Relaxed structures: LaCoIn4

In LaCoIn4, every In atom was replaced by Al or Sn. Each began in the structure of LaCoIn4, and the atoms and the lattice relaxed within its symmetry.

LaCoIn4 (Cmcm), relaxed in PBEsol (GPAW):
{"group": "Cmcm", "cell": {"a": 4.447, "b": 16.865, "c": 7.078}, "sites": [["Co", "4c", 0, 0.2742, 0.25], ["In", "4a", 0, 0, 0], ["In", "4c", 0, 0.4235, 0.25], ["In", "8f", 0, 0.1898, 0.5489], ["La", "4c", 0, 0.3801, 0.75]]}

LaCoIn4 (Cmcm), relaxed in SG4 (VASP):
{"group": "Cmcm", "cell": {"a": 4.447, "b": 16.872, "c": 7.093}, "sites": [["Co", "4c", 0, 0.2738, 0.25], ["In", "4a", 0, 0, 0], ["In", "4c", 0, 0.4233, 0.25], ["In", "8f", 0, 0.1897, 0.549], ["La", "4c", 0, 0.3798, 0.75]]}

LaCoAl4 (Cmcm), relaxed in SG4 (VASP):
{"group": "Cmcm", "cell": {"a": 4.116, "b": 15.891, "c": 6.589}, "sites": [["Al", "4a", 0, 0, 0], ["Al", "4c", 0, 0.4186, 0.25], ["Al", "8f", 0, 0.1934, 0.5554], ["Co", "4c", 0, 0.2742, 0.25], ["La", "4c", 0, 0.3835, 0.75]]}

LaCoSn4 (Cmcm), relaxed in PBEsol (GPAW):
{"group": "Cmcm", "cell": {"a": 4.408, "b": 17.905, "c": 6.943}, "sites": [["Co", "4c", 0, 0.2881, 0.25], ["La", "4c", 0, 0.3865, 0.75], ["Sn", "4a", 0, 0, 0], ["Sn", "4c", 0, 0.4264, 0.25], ["Sn", "8f", 0, 0.193, 0.5366]]}

LaCoSn4 (Cmcm), relaxed in SG4 (VASP):
{"group": "Cmcm", "cell": {"a": 4.412, "b": 17.785, "c": 6.957}, "sites": [["Co", "4c", 0, 0.2869, 0.25], ["La", "4c", 0, 0.3864, 0.75], ["Sn", "4a", 0, 0, 0], ["Sn", "4c", 0, 0.4262, 0.25], ["Sn", "8f", 0, 0.1925, 0.5376]]}

LaCoSn4 (Cmcm), held on the lattice of LaCoIn4, relaxed in r2SCAN (VASP):
{"group": "Cmcm", "cell": {"a": 4.495, "b": 17.088, "c": 7.161}, "sites": [["Co", "4c", 0, 0.2819, 0.25], ["La", "4c", 0, 0.3877, 0.75], ["Sn", "4a", 0, 0, 0], ["Sn", "4c", 0, 0.4255, 0.25], ["Sn", "8f", 0, 0.1922, 0.5426]]}

LaCoSn4 (Cmcm), held on the lattice of LaCoIn4, relaxed in PBEsol (GPAW):
{"group": "Cmcm", "cell": {"a": 4.447, "b": 16.865, "c": 7.078}, "sites": [["Co", "4c", 0, 0.2816, 0.25], ["La", "4c", 0, 0.386, 0.75], ["Sn", "4a", 0, 0, 0], ["Sn", "4c", 0, 0.4266, 0.25], ["Sn", "8f", 0, 0.1911, 0.5422]]}

LaCoSn4 (Cmcm), held on the lattice of LaCoIn4, relaxed in SG4 (VASP):
{"group": "Cmcm", "cell": {"a": 4.447, "b": 16.873, "c": 7.092}, "sites": [["Co", "4c", 0, 0.2811, 0.25], ["La", "4c", 0, 0.3859, 0.75], ["Sn", "4a", 0, 0, 0], ["Sn", "4c", 0, 0.4263, 0.25], ["Sn", "8f", 0, 0.191, 0.5426]]}
